Relaxed structures from a DFT study of interstitial Na in Al7BN8 (Cm)

They can include metastable forms and reference structures, such as a clean host or a free molecule. Learned potentials proposed many of the starting structures, and made any amorphous part.

A periodic cell (Al42B6N48Na, charge +1), relaxed in r2SCAN:
97
Lattice="9.7657 0 0.0055 4.8829 -9.1373 0.0027 -0.0177 0 -10.5579" pbc="T T T"
Al 4.884 -9.119 -10.535
Al 9.893 -9.123 -10.52
Al 5.051 -6.103 -10.545
N 12.955 -6.1 -10.534
N 8.026 -3.08 -10.459
Al 4.912 -3.029 -10.538
Al 9.918 -3.048 -10.528
N 3.138 -0.002 -10.536
Al 7.434 -4.722 -9.795
N 10.536 -4.589 -9.755
Al 2.602 -4.577 -9.699
N 5.542 -7.629 -9.625
Al 7.432 -7.619 -9.642
N 10.382 -7.578 -9.625
Al 12.264 -7.558 -9.627
N 5.556 -4.539 -9.613
Al 7.355 -1.554 -9.608
Al 2.477 -1.489 -9.65
N 5.488 -1.532 -9.599
N 10.345 -1.496 -9.604
N 8.347 -5.485 -8.373
Al 10.078 -4.807 -8.023
Al 4.987 -7.612 -7.863
Al 9.779 -7.597 -7.867
Al 4.865 -1.442 -7.86
N 7.891 -8.021 -7.775
N 12.859 -7.449 -7.783
N 3.075 -4.676 -7.802
Al 4.985 -4.563 -7.849
Al 9.821 -1.554 -7.826
N 2.973 -1.486 -7.785
N 7.85 -1.559 -7.672
Al 7.415 -6.407 -7.067
Na 7.975 -3.993 -7.075
N 10.407 -9.107 -6.974
N 10.715 -6.172 -6.973
N 5.601 -6.074 -6.998
N 10.294 -3.176 -7.03
Al 2.438 -3.1 -6.978
B 2.437 -0.105 -7.002
N 0.784 -0.042 -6.991
Al 12.239 -8.973 -6.924
B 12.282 -6.13 -6.949
N 5.709 -2.904 -6.919
B 7.054 -2.316 -6.61
N 12.792 -6.061 -5.369
N 2.971 -0.009 -5.388
Al 9.744 -9.097 -5.252
Al 4.913 -6.064 -5.271
Al 9.916 -6.061 -5.267
N 8.019 -6.018 -5.343
N 7.792 -2.829 -5.307
Al 4.995 -9.108 -5.235
N 12.878 -9.071 -5.203
N 3.077 -3.025 -5.248
Al 4.933 -2.996 -5.171
Al 9.769 -2.991 -5.237
N 5.513 -7.562 -4.363
Al 7.39 -7.562 -4.396
N 5.489 -4.55 -4.355
N 10.363 -4.51 -4.359
N 10.381 -7.599 -4.349
Al 12.262 -7.582 -4.317
Al 7.351 -4.556 -4.345
Al 2.488 -4.521 -4.344
Al 2.482 -1.525 -4.338
N 10.37 -1.511 -4.333
N 5.47 -1.447 -4.305
Al 7.346 -1.347 -4.205
Al 4.963 -7.611 -2.578
Al 9.847 -7.586 -2.573
N 7.931 -7.499 -2.59
N 7.938 -4.653 -2.557
Al 9.852 -4.565 -2.568
Al 4.963 -4.542 -2.562
N 12.815 -7.727 -2.49
N 3.05 -4.424 -2.515
N 3.037 -1.643 -2.509
Al 4.942 -1.512 -2.526
Al 9.857 -1.488 -2.542
N 7.94 -1.36 -2.429
N 5.714 -6.08 -1.766
B 7.355 -6.135 -1.792
N 5.557 -9.111 -1.697
Al 7.396 -9.116 -1.701
N 10.603 -9.117 -1.708
B 12.234 -9.118 -1.665
N 10.446 -6.082 -1.723
Al 12.283 -6.076 -1.682
B 2.478 -3.022 -1.716
N 5.572 -3.031 -1.698
Al 7.411 -3.04 -1.665
N 10.603 -3.022 -1.73
N 7.875 -6.166 -0.334
N 12.762 -9.132 -0.061
N 3.041 -3.013 -0.134
Al 9.764 -6.086 -0.001

A periodic cell (Al42B6N48Na, charge -1), relaxed in r2SCAN:
97
Lattice="9.7657 0 0.0055 4.8829 -9.1373 0.0027 -0.0177 0 -10.5579" pbc="T T T"
Al 9.881 -9.109 -10.544
Al 5.024 -6.104 -10.547
N 12.921 -6.077 -10.522
Al 9.896 -3.049 -10.542
N 3.128 -0.035 -10.538
Al 2.529 -4.578 -9.67
Al 7.422 -4.647 -9.726
N 10.449 -4.581 -9.677
N 5.527 -4.542 -9.662
Al 2.483 -1.516 -9.659
N 5.489 -1.521 -9.656
Al 7.363 -1.527 -9.726
Al 7.387 -7.688 -9.645
N 5.506 -7.645 -9.623
N 10.384 -7.573 -9.625
Al 12.265 -7.55 -9.628
N 10.368 -1.5 -9.63
N 8.129 -5.07 -8.101
Al 4.962 -7.608 -7.858
Al 9.861 -7.603 -7.86
Al 4.947 -4.572 -7.922
Al 9.878 -4.646 -7.908
N 7.891 -1.454 -7.88
Al 9.836 -1.537 -7.853
Al 4.893 -1.423 -7.903
N 7.95 -7.97 -7.811
N 12.832 -7.427 -7.78
N 3.069 -4.675 -7.803
N 3.005 -1.452 -7.8
Al 7.474 -6.407 -7.052
N 5.698 -2.884 -7.051
N 10.44 -9.106 -6.982
N 5.592 -6.093 -7.004
N 10.669 -6.107 -6.992
B 12.263 -6.087 -6.97
Al 2.469 -3.073 -6.977
N 10.385 -3.083 -7.009
B 2.471 -0.08 -7.013
N 0.818 -0.013 -7.006
Al 12.274 -8.998 -6.931
B 7.214 -2.381 -6.923
Na 6.924 -4.455 -6.353
N 7.886 -2.76 -5.689
N 12.8 -6.066 -5.378
N 3.01 -0.003 -5.397
Al 9.797 -9.115 -5.251
Al 4.926 -6.078 -5.257
Al 9.914 -6.07 -5.258
N 8.032 -6.049 -5.251
N 3.136 -3.031 -5.257
Al 9.712 -3.004 -5.25
Al 5.015 -9.12 -5.24
N 12.906 -9.112 -5.207
Al 4.995 -2.975 -5.218
N 5.527 -7.574 -4.351
Al 2.504 -4.524 -4.357
N 5.588 -4.541 -4.383
N 10.392 -4.531 -4.369
Al 2.506 -1.537 -4.351
N 10.408 -1.515 -4.356
Al 7.409 -7.564 -4.34
N 10.402 -7.609 -4.347
Al 12.283 -7.619 -4.325
N 5.533 -1.465 -4.332
Al 7.457 -1.56 -4.232
Al 7.523 -4.43 -4.064
Al 4.965 -7.637 -2.57
Al 9.853 -7.577 -2.567
Al 5.013 -4.558 -2.58
Al 9.809 -4.534 -2.578
Al 5.007 -1.508 -2.557
Al 9.796 -1.542 -2.587
N 12.823 -7.668 -2.501
N 7.948 -7.575 -2.527
N 3.084 -4.424 -2.531
N 3.079 -1.667 -2.521
N 7.912 -1.191 -2.392
N 7.929 -4.923 -2.337
Al 7.481 -3.034 -1.846
N 10.596 -9.085 -1.714
B 12.252 -9.057 -1.68
B 7.38 -6.2 -1.672
N 5.707 -6.127 -1.735
N 10.455 -6.058 -1.719
Al 12.292 -6.048 -1.693
B 2.499 -3.031 -1.728
N 5.604 -3.038 -1.733
N 10.639 -3.034 -1.724
N 0.674 -0.02 -1.72
Al 2.513 -0.043 -1.71
N 7.88 -6.212 -0.159
N 12.766 -9.076 -0.081
N 3.041 -3.039 -0.129
Al 4.896 -9.134 -0.003
Al 9.777 -6.08 -0.002
N 8.035 -3.061 0.001
Al 4.94 -3.037 -0.026

A periodic cell (Al42B6N48Na, charge -3), relaxed in r2SCAN:
97
Lattice="9.7657 0 0.0055 4.8829 -9.1373 0.0027 -0.0177 0 -10.5579" pbc="T T T"
N 8.019 -9.083 -10.482
Al 9.7 -6.098 -10.508
N 8.021 -3.108 -10.491
Al 4.884 -3.049 -10.537
Al 9.89 -3.05 -10.502
Al 0.004 -0.005 -10.533
Al 5.007 -0.005 -10.51
N 5.521 -7.629 -9.684
Al 12.298 -7.577 -9.684
Al 2.522 -4.602 -9.705
N 5.543 -4.552 -9.685
N 10.415 -7.608 -9.617
Al 7.416 -7.46 -9.605
Al 7.444 -4.725 -9.594
N 10.405 -4.586 -9.603
N 5.489 -1.558 -9.595
Al 7.374 -1.619 -9.603
N 10.382 -1.497 -9.594
Al 2.499 -1.447 -9.59
Al 9.518 -7.642 -7.971
Al 5.21 -7.662 -7.874
N 12.99 -7.456 -7.865
N 3.224 -4.687 -7.908
Al 9.631 -4.553 -7.887
Al 5.22 -4.509 -7.885
N 7.935 -1.611 -7.776
Al 9.842 -1.595 -7.824
Al 4.925 -1.477 -7.823
N 7.706 -8.029 -7.715
N 7.763 -4.188 -7.719
N 3.022 -1.501 -7.742
B 3.311 -6.01 -7.178
Al 7.597 -6.088 -7.135
N 10.426 -9.059 -7.013
N 5.618 -6.083 -7.026
N 9.694 -6.106 -6.977
N 10.425 -3.128 -6.984
Al 7.453 -0.026 -7.004
Al 2.514 -3.161 -6.949
B 7.314 -2.959 -6.944
N 5.672 -2.945 -6.94
N 0.76 -0.109 -6.939
B 2.408 -0.129 -6.94
Na 11.37 -7.144 -6.365
N 3.211 -6.001 -5.697
Al 9.743 -9.114 -5.252
Al 5.034 -6.071 -5.259
N 7.859 -2.964 -5.346
N 2.961 -0.069 -5.344
N 12.821 -9.029 -5.209
N 7.749 -6.079 -5.181
N 3.076 -3.112 -5.193
Al 9.768 -3.068 -5.25
Al 4.936 -3.012 -5.217
Al 0.049 -0.02 -5.218
Al 9.574 -6.037 -5.136
Al 7.31 -7.641 -4.355
N 10.368 -7.575 -4.366
N 5.445 -7.635 -4.332
Al 2.559 -4.748 -4.27
N 10.364 -4.572 -4.343
N 5.463 -4.524 -4.328
Al 7.313 -4.521 -4.348
Al 2.466 -1.603 -4.308
N 10.345 -1.559 -4.317
N 5.47 -1.467 -4.325
Al 7.355 -1.429 -4.308
Al 12.387 -7.426 -4.121
Al 9.856 -7.598 -2.563
N 7.929 -7.517 -2.575
N 7.931 -4.667 -2.571
Al 4.876 -4.55 -2.566
Al 4.896 -7.623 -2.549
Al 9.861 -4.573 -2.549
N 3.029 -1.59 -2.475
Al 4.937 -1.529 -2.54
N 7.914 -1.454 -2.471
Al 9.822 -1.513 -2.533
N 3.004 -4.237 -2.396
N 12.785 -7.958 -2.339
Al 12.306 -6.075 -1.878
N 5.685 -6.083 -1.792
B 7.355 -6.083 -1.818
N 5.549 -9.135 -1.692
Al 7.391 -9.088 -1.658
N 10.436 -6.09 -1.684
Al 7.387 -3.099 -1.662
B 2.476 -2.983 -1.671
N 5.544 -3.045 -1.698
N 10.575 -3.016 -1.689
N 5.692 -0.024 -1.697
B 7.359 -0.073 -1.644
N 7.851 -6.092 -0.389
N 12.922 -6.089 -0.053
N 3.001 -2.985 -0.06
Al 5.038 -6.087 -0.015
N 7.884 -0.072 -0.04

A periodic cell (Al42B6N48Na, charge -2, atomic moments summing to 0.4 μB), relaxed in r2SCAN:
97
Lattice="9.7657 0 0.0055 4.8829 -9.1373 0.0027 -0.0177 0 -10.5579" pbc="T T T"
N 8.013 -9.112 -10.497
Al 9.752 -6.094 -10.546
N 8.016 -3.078 -10.504
Al 4.87 -3.043 -10.543
Al 9.888 -3.044 -10.509
Al 5.003 -0.012 -10.519
Al 9.752 -0.01 -10.533
N 5.505 -7.633 -9.681
Al 12.281 -7.575 -9.684
Al 2.509 -4.6 -9.707
N 5.528 -4.547 -9.682
Al 7.378 -7.557 -9.643
N 10.384 -7.6 -9.617
Al 7.407 -4.63 -9.63
N 10.384 -4.593 -9.603
N 5.484 -1.557 -9.596
Al 7.367 -1.6 -9.605
Al 2.492 -1.466 -9.597
N 10.377 -1.497 -9.597
Al 9.553 -7.681 -7.949
Al 5.172 -7.649 -7.873
N 12.972 -7.45 -7.868
N 3.209 -4.684 -7.908
Al 5.189 -4.52 -7.881
Al 9.663 -4.539 -7.872
N 7.727 -7.973 -7.766
N 7.783 -4.24 -7.761
N 7.936 -1.631 -7.778
Al 9.845 -1.585 -7.827
Al 4.929 -1.49 -7.824
N 3.022 -1.476 -7.748
B 3.284 -6.003 -7.176
Al 7.591 -6.09 -7.053
N 10.436 -9.075 -7.008
N 5.631 -6.084 -7.02
N 9.679 -6.116 -6.998
N 10.432 -3.115 -6.983
N 5.681 -2.966 -6.952
B 7.316 -2.987 -6.962
N 0.772 -0.087 -6.954
B 2.408 -0.1 -6.964
Al 7.458 -0.04 -7
Al 2.519 -3.142 -6.948
Na 11.369 -7.155 -6.352
N 3.206 -5.997 -5.699
N 7.863 -2.988 -5.358
N 2.965 -0.043 -5.36
Al 5.025 -6.07 -5.252
Al 9.749 -9.119 -5.247
N 12.835 -9.034 -5.215
N 3.089 -3.104 -5.201
Al 9.773 -3.065 -5.249
Al 4.951 -3.018 -5.217
Al 0.064 -0.013 -5.22
N 7.766 -6.08 -5.149
Al 9.589 -6.037 -5.136
N 10.373 -7.574 -4.37
N 5.45 -7.63 -4.323
Al 7.312 -7.636 -4.324
Al 2.568 -4.736 -4.274
N 10.369 -4.571 -4.348
N 5.469 -4.529 -4.319
Al 7.317 -4.527 -4.318
Al 2.473 -1.595 -4.322
N 10.352 -1.555 -4.325
N 5.479 -1.471 -4.331
Al 7.363 -1.435 -4.319
Al 12.399 -7.434 -4.124
Al 9.862 -7.604 -2.566
Al 4.878 -4.555 -2.558
Al 9.868 -4.568 -2.554
Al 4.898 -7.618 -2.54
N 7.934 -7.506 -2.533
N 7.935 -4.679 -2.527
N 3.03 -1.592 -2.488
Al 4.938 -1.532 -2.549
N 7.915 -1.452 -2.482
Al 9.823 -1.511 -2.542
N 3.003 -4.239 -2.399
N 12.785 -7.956 -2.339
Al 12.314 -6.076 -1.884
N 5.705 -6.083 -1.758
B 7.36 -6.082 -1.761
N 5.545 -9.136 -1.691
Al 7.386 -9.106 -1.67
N 10.445 -6.09 -1.704
Al 7.383 -3.082 -1.672
B 2.47 -2.987 -1.681
N 5.542 -3.044 -1.697
N 10.575 -3.015 -1.694
B 7.352 -0.07 -1.653
N 5.691 -0.025 -1.702
N 7.88 -6.093 -0.271
N 2.991 -2.992 -0.063
Al 5.015 -6.086 -0.005
N 12.906 -6.088 -0.048
N 7.87 -0.062 -0.038

A periodic cell (Al42B6N48Na, atomic moments summing to 0.6 μB), relaxed in r2SCAN:
97
Lattice="9.7657 0 0.0055 4.8829 -9.1373 0.0027 -0.0177 0 -10.5579" pbc="T T T"
Al 4.881 -9.125 -10.538
Al 9.896 -9.127 -10.514
Al 5.044 -6.105 -10.539
N 12.948 -6.105 -10.524
N 8.026 -3.086 -10.476
Al 4.916 -3.034 -10.533
Al 9.918 -3.05 -10.53
N 3.139 -0.007 -10.534
Al 7.432 -4.726 -9.807
Al 2.595 -4.583 -9.685
N 10.528 -4.588 -9.742
N 5.531 -7.634 -9.622
Al 7.421 -7.631 -9.637
N 10.382 -7.578 -9.625
Al 12.266 -7.57 -9.61
N 5.556 -4.546 -9.613
Al 7.367 -1.555 -9.601
Al 2.483 -1.495 -9.646
N 5.491 -1.537 -9.597
N 10.359 -1.499 -9.617
N 8.335 -5.442 -8.353
Al 10.053 -4.784 -7.998
Al 4.975 -7.613 -7.851
Al 9.771 -7.58 -7.87
N 7.878 -7.992 -7.776
N 12.845 -7.465 -7.764
N 3.074 -4.679 -7.8
Al 4.987 -4.545 -7.834
N 2.975 -1.475 -7.788
Al 9.819 -1.544 -7.835
Al 4.875 -1.447 -7.842
N 7.893 -1.537 -7.73
Na 7.862 -3.807 -7.251
Al 7.42 -6.366 -7.054
N 10.379 -9.076 -6.988
N 10.71 -6.16 -6.971
N 5.598 -6.074 -6.997
B 12.28 -6.14 -6.952
N 10.31 -3.161 -7.032
Al 2.446 -3.093 -6.976
B 2.435 -0.092 -7.007
N 0.797 -0.037 -6.992
Al 12.226 -9.042 -6.901
N 5.675 -2.917 -6.931
B 7.013 -2.155 -6.506
N 12.796 -6.064 -5.364
N 2.972 -0.013 -5.384
Al 9.748 -9.108 -5.26
Al 4.918 -6.067 -5.269
Al 9.918 -6.071 -5.264
N 8.028 -6.046 -5.325
N 7.848 -2.907 -5.267
Al 5.012 -9.112 -5.234
N 12.917 -9.051 -5.185
N 3.079 -3.033 -5.244
Al 4.941 -2.997 -5.19
Al 9.764 -3.017 -5.243
N 5.526 -7.562 -4.357
Al 7.398 -7.571 -4.392
N 5.496 -4.553 -4.355
Al 7.371 -4.556 -4.365
N 10.379 -4.527 -4.352
N 10.388 -7.61 -4.345
Al 12.271 -7.586 -4.317
Al 2.495 -4.527 -4.344
Al 2.49 -1.534 -4.339
N 5.445 -1.452 -4.291
N 10.382 -1.524 -4.339
Al 7.335 -1.379 -4.285
Al 4.965 -7.614 -2.58
Al 9.853 -7.594 -2.57
N 7.937 -7.508 -2.582
N 7.937 -4.673 -2.553
Al 9.851 -4.573 -2.57
Al 4.971 -4.546 -2.567
Al 9.846 -1.492 -2.558
N 12.818 -7.725 -2.486
N 3.054 -4.431 -2.51
N 3.036 -1.65 -2.499
Al 4.944 -1.518 -2.522
N 7.927 -1.358 -2.458
N 5.715 -6.086 -1.759
B 7.361 -6.14 -1.788
N 5.555 -9.118 -1.701
Al 7.395 -9.125 -1.699
N 10.602 -9.121 -1.705
B 12.237 -9.131 -1.675
N 10.449 -6.085 -1.718
Al 12.286 -6.081 -1.676
B 2.479 -3.026 -1.714
N 5.572 -3.038 -1.694
Al 7.412 -3.037 -1.684
N 10.601 -3.027 -1.733
N 7.881 -6.177 -0.323
N 12.763 -9.136 -0.071
N 3.042 -3.021 -0.128
Al 9.771 -6.088 0.005

A periodic cell (Al42B6N48Na, charge +1), relaxed in r2SCAN:
97
Lattice="9.7657 0 0.0055 4.8829 -9.1373 0.0027 -0.0177 0 -10.5579" pbc="T T T"
Al 14.601 -9.127 -10.548
Al 4.987 -6.095 -10.523
Al 9.747 -6.083 -10.541
N 12.864 -6.124 -10.456
N 7.988 -3.069 -10.545
Al 4.847 -3.038 -10.543
Al 9.859 -3.037 -10.527
N 3.138 -0.003 -10.537
Al 5.005 -0.009 -10.547
Al 12.269 -7.741 -9.726
N 5.558 -7.631 -9.703
Al 7.393 -7.636 -9.68
Al 7.328 -4.549 -9.653
Al 7.381 -1.56 -9.665
N 10.38 -7.588 -9.619
N 10.337 -4.581 -9.607
Al 12.206 -4.599 -9.616
N 5.437 -4.543 -9.615
Al 2.463 -1.473 -9.644
N 5.495 -1.543 -9.631
N 10.348 -1.488 -9.635
N 13.08 -8.386 -8.224
Al 5.004 -7.765 -7.951
Al 9.772 -7.645 -7.886
Al 9.729 -4.48 -7.862
Al 4.93 -1.527 -7.871
Al 9.793 -1.507 -7.873
N 7.903 -7.741 -7.793
Al 4.92 -4.596 -7.838
N 7.838 -4.542 -7.791
N 7.901 -1.961 -7.823
N 3.041 -1.353 -7.798
N 2.968 -4.581 -7.715
Al 7.404 -0.428 -7.055
N 5.423 -6.176 -7.027
Al 7.296 -6.147 -6.974
B 7.305 -3.172 -7.024
N 5.655 -3.076 -6.999
N 10.39 -3.009 -6.974
N 0.885 -0.043 -6.989
B 2.459 -0.01 -6.976
N 5.57 -0.002 -6.999
N 10.569 -5.92 -6.944
Al 2.452 -2.887 -6.934
Na 12.04 -7.457 -6.671
B 12.005 -5.396 -6.696
N 7.872 -9.11 -5.372
N 12.684 -5.898 -5.363
N 7.833 -3.065 -5.389
Al 4.996 -9.123 -5.268
Al 9.76 -9.129 -5.264
N 12.861 -9.128 -5.297
Al 4.845 -6.054 -5.28
Al 9.726 -3.017 -5.255
N 7.952 -6.087 -5.249
Al 9.809 -6.038 -5.186
N 3.095 -2.989 -5.218
Al 4.977 -3.033 -5.241
N 5.432 -7.563 -4.361
Al 7.33 -7.574 -4.35
N 10.381 -7.604 -4.367
N 5.481 -1.487 -4.356
Al 7.357 -1.505 -4.359
Al 12.247 -7.653 -4.254
N 5.46 -4.579 -4.346
Al 7.338 -4.591 -4.346
N 10.338 -4.501 -4.307
Al 2.469 -1.502 -4.329
N 10.354 -1.52 -4.343
Al 2.448 -4.421 -4.243
Al 4.951 -7.614 -2.56
Al 9.813 -7.594 -2.569
Al 4.943 -4.549 -2.557
Al 4.93 -1.532 -2.575
Al 9.822 -1.501 -2.566
N 7.904 -1.416 -2.554
N 12.805 -7.714 -2.498
N 7.898 -7.48 -2.521
N 7.892 -4.701 -2.514
Al 9.801 -4.565 -2.534
N 3.026 -4.424 -2.452
N 3.017 -1.645 -2.498
N 10.566 -9.134 -1.759
N 5.535 -9.131 -1.716
Al 7.371 -9.131 -1.689
N 5.689 -6.078 -1.727
B 7.326 -6.08 -1.711
N 10.417 -6.086 -1.701
B 2.437 -3.034 -1.679
N 5.524 -3.035 -1.703
Al 7.362 -3.049 -1.704
N 10.574 -3.033 -1.715
B 7.326 -0.055 -1.745
Al 12.256 -6.085 -1.649
N 7.841 -0.071 -0.274
N 7.874 -6.08 -0.128
N 2.962 -3.044 -0.082

A periodic cell (Al42B6N48Na, charge +1), relaxed in r2SCAN:
97
Lattice="9.7657 0 0.0055 4.8829 -9.1373 0.0027 -0.0177 0 -10.5579" pbc="T T T"
Al 4.875 -3.054 -10.554
Al 4.988 -6.125 -10.543
N 12.899 -6.097 -10.537
N 7.991 -3.087 -10.518
Al 9.888 -3.07 -10.54
N 3.119 -0.047 -10.537
Al 4.987 -0.011 -10.519
Al 7.448 -4.823 -9.914
Al 2.518 -4.594 -9.677
N 10.446 -4.606 -9.708
Al 7.409 -1.454 -9.74
Al 7.398 -7.687 -9.633
N 5.515 -7.642 -9.624
N 10.363 -7.605 -9.614
Al 12.243 -7.554 -9.622
N 5.52 -4.576 -9.636
N 5.53 -1.563 -9.597
Al 2.448 -1.518 -9.646
N 10.307 -1.508 -9.615
Na 6.953 -3.318 -8.482
N 8.129 -5.117 -8.237
Al 4.965 -7.621 -7.85
Al 9.865 -4.685 -7.945
N 7.877 -7.907 -7.77
Al 9.78 -7.604 -7.845
N 12.818 -7.466 -7.791
N 3.025 -4.691 -7.803
Al 4.895 -4.646 -7.839
Al 9.814 -1.55 -7.816
N 2.986 -1.46 -7.804
Al 4.875 -1.445 -7.838
N 7.875 -1.566 -7.646
N 10.396 -9.105 -6.97
Al 7.386 -6.227 -7.046
N 5.542 -6.102 -6.976
N 10.637 -6.124 -6.999
B 12.217 -6.106 -6.973
Al 2.439 -3.081 -6.982
N 10.342 -3.12 -7.021
N 0.788 -0.03 -6.999
B 2.431 -0.047 -7
Al 12.228 -9.013 -6.923
N 5.693 -2.919 -6.871
B 7.161 -2.49 -6.569
N 12.747 -6.074 -5.38
N 2.961 -0.024 -5.402
Al 9.735 -9.118 -5.253
Al 4.873 -6.089 -5.263
N 7.999 -6.073 -5.302
Al 9.881 -6.08 -5.27
N 3.077 -3.042 -5.251
Al 9.753 -3.036 -5.276
N 7.824 -2.93 -5.319
Al 4.986 -9.128 -5.243
N 12.871 -9.099 -5.206
Al 4.926 -3.021 -5.16
N 5.488 -7.584 -4.359
Al 7.366 -7.591 -4.408
N 10.367 -7.621 -4.354
N 5.479 -4.582 -4.351
Al 7.349 -4.599 -4.378
Al 2.465 -4.535 -4.356
N 10.348 -4.533 -4.363
Al 2.461 -1.546 -4.358
N 10.35 -1.542 -4.351
Al 12.241 -7.603 -4.34
N 5.47 -1.468 -4.306
Al 7.345 -1.39 -4.239
Al 4.952 -7.635 -2.584
Al 9.83 -7.606 -2.584
N 7.913 -7.53 -2.593
N 7.917 -4.695 -2.552
Al 4.955 -4.569 -2.569
Al 9.831 -4.584 -2.582
Al 9.847 -1.513 -2.562
N 12.8 -7.741 -2.51
N 3.037 -4.442 -2.521
N 3.023 -1.665 -2.521
Al 4.931 -1.529 -2.538
N 7.928 -1.373 -2.457
B 7.355 -6.193 -1.793
N 10.588 -9.131 -1.709
B 12.223 -9.1 -1.704
N 5.705 -6.11 -1.748
N 10.439 -6.099 -1.742
Al 12.27 -6.089 -1.702
N 5.546 -3.051 -1.707
Al 7.385 -3.053 -1.714
B 2.459 -3.048 -1.728
N 10.588 -3.047 -1.738
N 0.667 0.001 -1.713
Al 2.504 -0.012 -1.714
N 7.918 -6.264 -0.32
N 12.774 -9.081 -0.119
N 3.003 -3.04 -0.123
Al 4.91 -9.12 0.004
Al 9.81 -6.123 -0.019

A periodic cell (Al42B6N48Na, charge -1), relaxed in r2SCAN:
97
Lattice="9.7657 0 0.0055 4.8829 -9.1373 0.0027 -0.0177 0 -10.5579" pbc="T T T"
N 7.972 -9.115 -10.55
Al 4.991 -6.12 -10.541
N 12.889 -6.112 -10.534
Al 9.731 -0.025 -10.532
Al 7.391 -4.632 -9.766
Al 2.602 -1.587 -9.848
Al 2.545 -4.6 -9.689
N 5.501 -4.551 -9.657
N 10.461 -4.554 -9.686
N 5.348 -1.53 -9.734
Al 7.204 -1.493 -9.75
N 5.473 -7.655 -9.607
Al 7.347 -7.65 -9.611
N 10.325 -7.558 -9.603
Al 12.222 -7.565 -9.606
N 10.449 -1.512 -9.633
Na 8.866 -2.832 -8.402
N 8.187 -4.915 -8.133
N 2.983 -1.766 -8.022
Al 10.014 -4.751 -7.888
Al 4.974 -4.588 -7.877
Al 4.871 -1.492 -7.924
N 7.427 -1.521 -7.862
Al 4.928 -7.572 -7.847
Al 9.786 -7.603 -7.825
N 12.801 -7.509 -7.762
N 3.067 -4.824 -7.815
Al 1.116 -1.441 -7.826
N 7.883 -7.764 -7.7
N 10.292 -9.115 -6.975
N 10.667 -6.175 -6.956
B 12.27 -6.168 -6.965
N 5.564 -6.069 -6.988
Al 7.411 -6.025 -6.979
Al 2.59 -3.257 -6.96
N 10.501 -3.091 -7.002
N 5.537 -3.006 -7.008
Al 12.16 -9.092 -6.948
N 5.786 -8.997 -6.908
B 6.998 -2.581 -6.9
B 7.259 -8.672 -6.695
N 7.773 -2.98 -5.721
N 12.778 -6.096 -5.379
N 7.85 -9.028 -5.345
Al 4.907 -6.054 -5.259
Al 9.671 -3.009 -5.305
Al 4.939 -9.107 -5.215
Al 9.763 -9.105 -5.236
Al 9.88 -6.075 -5.238
N 8.008 -6 -5.232
N 3.121 -3.032 -5.233
Al 4.977 -3.026 -5.205
N 7.967 -0.019 -5.234
N 5.52 -4.562 -4.36
Al 2.474 -4.54 -4.363
N 10.366 -4.52 -4.397
Al 2.463 -1.528 -4.368
N 5.491 -1.476 -4.353
N 10.368 -1.511 -4.397
N 5.477 -7.563 -4.335
N 10.376 -7.609 -4.336
Al 12.254 -7.645 -4.332
Al 7.355 -7.462 -4.292
Al 7.433 -4.398 -4.297
Al 7.423 -1.603 -4.253
Al 4.918 -7.637 -2.556
Al 9.819 -7.562 -2.566
Al 4.999 -4.572 -2.588
Al 9.74 -4.528 -2.629
N 3.061 -4.444 -2.558
Al 4.984 -1.505 -2.571
Al 9.741 -1.545 -2.623
N 12.782 -7.674 -2.502
N 7.911 -7.538 -2.515
N 3.053 -1.642 -2.547
N 7.864 -4.883 -2.429
N 7.863 -1.175 -2.405
Al 7.465 -3.035 -1.891
B 2.492 -3.078 -1.794
N 5.591 -3.041 -1.763
N 10.625 -3.037 -1.795
N 10.557 -9.071 -1.722
B 12.212 -9.052 -1.694
B 7.345 -6.16 -1.704
N 5.674 -6.131 -1.722
N 10.411 -6.038 -1.725
Al 12.25 -6.05 -1.706
N 0.625 -0.03 -1.715
Al 2.465 -0.016 -1.73
N 3.036 -3.114 -0.255
N 7.854 -6.18 -0.17
N 12.723 -9.08 -0.068
Al 4.92 -3.077 -0.076
Al 9.961 -3.038 -0.075
Al 9.846 -9.076 -0.007
Al 9.752 -6.056 -0.004
N 8.038 -3.019 -0.004
